Relaxed structures: I-42m Cu2CdGeTe4(110) on P63/mmc MoSe2(0001)

2 cells of Cu2CdGeTe4(110) on 11 of MoSe2(0001), with [1-10] along [5-4-10]; the film is strained by +2.9% and −2.4% in the plane and −0.1% along its normal. The learned potential PET-MAD placed the film on the substrate, for up to three pairs of terminations. DFT then relaxed up to 6 Å on each side of the interface, with the rest of the substrate held and the rest of the film rigid, and the same atoms of each slab alone.

The interface (12 Cd, 24 Cu, 12 Ge, 44 Mo, 88 Se and 48 Te atoms), relaxed in r2SCAN+rVV10:
228
Lattice="-1.655 8.5995 0 -11.5849 -2.8665 0 0 0 64.8" pbc="T T F"
Se -9.925 -1.911 6.592
Se -11.58 0.955 6.592
Se -8.27 0.955 6.592
Se -4.96 0.955 6.592
Se -1.65 0.955 6.592
Se -9.925 3.822 6.592
Se -6.615 3.822 6.592
Se -3.305 3.822 6.592
Se -8.27 6.688 6.592
Se -4.96 6.688 6.592
Se -1.65 6.688 6.592
Mo -11.582 -0.956 8.247
Mo -8.272 -0.956 8.247
Mo -4.962 -0.956 8.247
Mo -9.927 1.91 8.247
Mo -6.617 1.91 8.247
Mo -3.307 1.91 8.247
Mo -11.582 4.777 8.247
Mo -8.272 4.777 8.247
Mo -4.962 4.777 8.247
Mo -1.652 4.777 8.247
Mo -3.307 7.643 8.247
Se -9.928 -1.912 9.896
Se -11.582 0.954 9.896
Se -8.273 0.954 9.896
Se -4.963 0.954 9.896
Se -1.653 0.954 9.896
Se -9.928 3.821 9.896
Se -6.617 3.821 9.896
Se -3.308 3.821 9.896
Se -8.273 6.687 9.896
Se -4.963 6.687 9.896
Se -1.653 6.687 9.896
Se -11.585 -0.955 13.181
Se -8.275 -0.956 13.181
Se -4.965 -0.955 13.181
Se -9.93 1.911 13.181
Se -6.62 1.911 13.181
Se -3.31 1.911 13.181
Se -11.585 4.777 13.181
Se -8.275 4.778 13.181
Se -4.965 4.777 13.181
Se -1.655 4.777 13.181
Se -3.31 7.644 13.181
Mo -9.93 -1.911 14.84
Mo -11.585 0.956 14.84
Mo -8.275 0.956 14.84
Mo -4.965 0.956 14.84
Mo -1.655 0.956 14.84
Mo -9.93 3.822 14.84
Mo -6.62 3.822 14.84
Mo -3.31 3.822 14.84
Mo -8.275 6.689 14.84
Mo -4.965 6.689 14.84
Mo -1.655 6.689 14.84
Se -11.585 -0.955 16.499
Se -8.275 -0.956 16.499
Se -4.965 -0.955 16.499
Se -9.93 1.911 16.499
Se -6.62 1.911 16.499
Se -3.31 1.911 16.499
Se -11.585 4.777 16.499
Se -8.275 4.778 16.499
Se -4.965 4.777 16.499
Se -1.655 4.777 16.499
Se -3.31 7.644 16.499
Se -9.93 -1.911 19.743
Se -11.585 0.956 19.743
Se -8.275 0.956 19.743
Se -4.965 0.956 19.743
Se -1.655 0.956 19.743
Se -9.93 3.822 19.743
Se -6.62 3.822 19.743
Se -3.31 3.822 19.743
Se -8.275 6.689 19.743
Se -4.965 6.689 19.743
Se -1.655 6.689 19.743
Mo -11.585 -0.955 21.403
Mo -8.275 -0.956 21.403
Mo -4.965 -0.955 21.403
Mo -9.93 1.911 21.403
Mo -6.62 1.911 21.403
Mo -3.31 1.911 21.403
Mo -11.585 4.777 21.403
Mo -8.275 4.778 21.403
Mo -4.965 4.777 21.403
Mo -1.655 4.777 21.403
Mo -3.31 7.644 21.403
Se -9.93 -1.911 23.062
Se -11.585 0.956 23.062
Se -8.275 0.956 23.062
Se -4.965 0.956 23.062
Se -1.655 0.956 23.062
Se -9.93 3.822 23.062
Se -6.62 3.822 23.062
Se -3.31 3.822 23.062
Se -8.275 6.689 23.062
Se -4.965 6.689 23.062
Se -1.655 6.689 23.062
Se -8.284 -0.954 26.327
Se -4.966 -0.971 26.305
Se -9.95 1.94 26.332
Se -6.618 1.913 26.285
Se -3.301 1.912 26.308
Se -11.576 4.803 26.348
Se -8.281 4.778 26.335
Se -4.941 4.785 26.302
Se -1.641 4.789 26.333
Se -3.303 7.656 26.325
Se -11.577 -0.946 26.37
Mo -4.976 0.946 27.945
Mo -6.589 3.814 27.947
Mo -9.919 -1.905 28.024
Mo -11.581 0.975 28.007
Mo -8.275 0.986 27.951
Mo -1.67 0.957 27.99
Mo -9.936 3.836 28.014
Mo -3.308 3.823 27.978
Mo -8.266 6.695 27.984
Mo -4.962 6.691 27.971
Mo -1.652 6.708 27.984
Se -8.25 -0.899 29.607
Se -4.956 -0.949 29.635
Se -6.61 1.915 29.618
Se -3.347 1.894 29.608
Se -8.213 4.762 29.633
Se -4.961 4.776 29.628
Se -1.656 4.803 29.633
Se -3.321 7.645 29.649
Se -11.619 -0.937 29.696
Se -9.914 1.92 29.66
Se -11.589 4.785 29.68
Cu -0.899 2.095 31.982
Cu -7.997 4.829 32.046
Te -2.858 3.604 32.461
Te -9.791 6.462 32.523
Te -5.889 0.276 33.843
Te -12.501 3.09 33.899
Te -6.622 4.149 34.039
Te -11.622 -1.65 34.184
Ge -4.462 2.527 34.193
Ge -11.148 5.352 34.377
Cd -10.881 0.996 34.703
Cd -5.942 6.788 34.675
Cu -6.892 -0.288 36.184
Cu -1.965 5.428 36.212
Te -3.025 3.057 36.323
Cu -7.895 3.975 36.305
Cu -1.378 1.119 36.383
Te -8.762 1.529 36.446
Te -9.559 5.911 36.376
Te -3.826 7.259 36.447
Te -11.564 -1.303 38.514
Te -5.76 -0.129 38.517
Ge -10.373 1.072 38.519
Cd -4.584 2.46 38.517
Te -12.38 2.738 38.517
Te -6.599 4.43 38.514
Cd -11.204 5.327 38.517
Ge -5.408 6.805 38.519
Te -8.793 1.52 40.569
Te -3.828 7.253 40.569
Cu -7.074 -0.367 40.703
Cu -1.278 1.07 40.674
Cu -7.898 3.936 40.674
Cu -2.109 5.366 40.703
Te -3.005 2.952 40.812
Te -9.625 5.818 40.812
Te -11.552 -1.562 42.863
Te -5.771 0.13 42.859
Cd -10.376 1.027 42.862
Ge -4.581 2.505 42.864
Te -12.391 2.997 42.859
Te -6.587 4.171 42.863
Ge -11.201 5.372 42.864
Cd -5.412 6.76 42.862
Te -3.001 2.954 44.914
Te -9.621 5.82 44.914
Cu -7.071 -0.364 45.019
Cu -1.282 1.066 45.048
Cu -7.901 3.932 45.048
Cu -2.106 5.369 45.019
Te -8.798 1.519 45.157
Te -3.833 7.252 45.157
Te -11.564 -1.303 47.205
Te -5.76 -0.129 47.208
Ge -10.373 1.072 47.21
Cd -4.584 2.46 47.207
Te -12.38 2.738 47.208
Te -6.599 4.43 47.205
Cd -11.204 5.327 47.207
Ge -5.408 6.805 47.21
Te -8.793 1.52 49.26
Te -3.828 7.253 49.26
Cu -7.074 -0.367 49.393
Cu -1.278 1.07 49.365
Cu -7.898 3.936 49.365
Cu -2.109 5.366 49.393
Te -3.005 2.952 49.502
Te -9.625 5.818 49.502
Te -5.771 0.13 51.55
Te -12.391 2.997 51.55
Te -11.552 -1.562 51.553
Cd -10.376 1.027 51.553
Ge -4.581 2.505 51.555
Te -6.587 4.171 51.553
Ge -11.201 5.372 51.555
Cd -5.412 6.76 51.553
Cu -7.227 -0.343 53.601
Te -2.97 2.937 53.582
Cu -2.262 5.39 53.601
Te -9.59 5.803 53.582
Cu -1.107 1.088 53.889
Te -8.863 1.586 53.883
Cu -7.727 3.954 53.889
Te -3.898 7.319 53.883
Cd -5.136 2.646 55.306
Cd -11.756 5.512 55.306
Te -5.763 -0.057 55.69
Te -12.383 2.809 55.69
Ge -10.365 1.106 56.02
Ge -5.4 6.839 56.02
Te -11.777 -1.124 56.212
Te -6.812 4.609 56.212
Cu -7.4 0.528 57.375
Cu -2.435 6.261 57.375
Te -9.267 1.783 58.213
Te -4.302 7.516 58.213

The strained slab of I-42m Cu2CdGeTe4(110) alone (12 Cd, 24 Cu, 12 Ge and 48 Te atoms), relaxed in r2SCAN+rVV10:
96
Lattice="-1.655 8.5995 0 -11.5849 -2.8665 0 0 0 40.32" pbc="T T F"
Te -3.437 3.178 6.976
Te -10.057 6.043 6.975
Cu -1.544 1.961 7.791
Cu -8.163 4.827 7.791
Te -5.93 0.295 9.03
Te -12.55 3.16 9.03
Ge -4.517 2.535 9.179
Ge -11.136 5.4 9.178
Te -11.519 -1.519 9.477
Te -6.554 4.216 9.478
Cd -10.87 1.178 9.872
Cd -5.905 6.913 9.872
Cu -6.904 -0.335 11.332
Te -3.038 3.022 11.329
Cu -1.94 5.397 11.332
Te -9.659 5.89 11.329
Cu -1.386 1.105 11.571
Te -8.737 1.523 11.622
Cu -8.007 3.972 11.572
Te -3.772 7.256 11.622
Te -11.547 -1.301 13.646
Te -5.743 -0.127 13.649
Cd -4.567 2.462 13.648
Te -12.363 2.739 13.649
Te -6.582 4.432 13.646
Cd -11.187 5.328 13.648
Ge -10.356 1.073 13.651
Ge -5.391 6.806 13.651
Te -8.776 1.522 15.701
Te -3.811 7.255 15.701
Cu -7.057 -0.366 15.835
Cu -1.261 1.071 15.806
Cu -7.881 3.938 15.806
Cu -2.092 5.367 15.835
Te -2.988 2.954 15.944
Te -9.608 5.82 15.944
Te -11.535 -1.561 17.994
Te -5.754 0.132 17.991
Cd -10.359 1.029 17.994
Ge -4.564 2.507 17.996
Te -12.374 2.999 17.991
Te -6.57 4.172 17.994
Ge -11.184 5.373 17.996
Cd -5.394 6.762 17.994
Te -2.983 2.955 20.046
Te -9.604 5.822 20.046
Cu -7.053 -0.362 20.151
Cu -1.264 1.067 20.18
Cu -7.884 3.934 20.18
Cu -2.088 5.371 20.151
Te -8.781 1.52 20.289
Te -3.816 7.253 20.289
Te -11.547 -1.301 22.336
Te -5.743 -0.127 22.34
Ge -10.356 1.073 22.342
Cd -4.567 2.462 22.339
Te -12.363 2.739 22.34
Te -6.582 4.432 22.336
Cd -11.187 5.328 22.339
Ge -5.391 6.806 22.342
Te -8.776 1.522 24.391
Te -3.811 7.255 24.391
Cu -7.057 -0.366 24.525
Cu -1.261 1.071 24.497
Cu -7.881 3.938 24.497
Cu -2.092 5.367 24.525
Te -2.988 2.954 24.634
Te -9.608 5.82 24.634
Te -11.535 -1.561 26.685
Te -5.754 0.132 26.682
Cd -10.359 1.029 26.684
Ge -4.564 2.507 26.687
Te -12.374 2.999 26.682
Te -6.57 4.172 26.685
Ge -11.184 5.373 26.687
Cd -5.394 6.762 26.684
Cu -7.21 -0.341 28.733
Te -2.953 2.939 28.714
Cu -2.245 5.392 28.733
Te -9.573 5.805 28.714
Cu -1.09 1.089 29.021
Te -8.846 1.588 29.015
Cu -7.71 3.956 29.021
Te -3.881 7.321 29.015
Cd -5.119 2.647 30.438
Cd -11.739 5.514 30.438
Te -5.745 -0.056 30.822
Te -12.365 2.811 30.822
Ge -10.348 1.108 31.152
Ge -5.383 6.841 31.152
Te -11.76 -1.123 31.344
Te -6.795 4.61 31.344
Cu -7.383 0.53 32.507
Cu -2.418 6.263 32.507
Te -9.25 1.784 33.345
Te -4.285 7.517 33.345
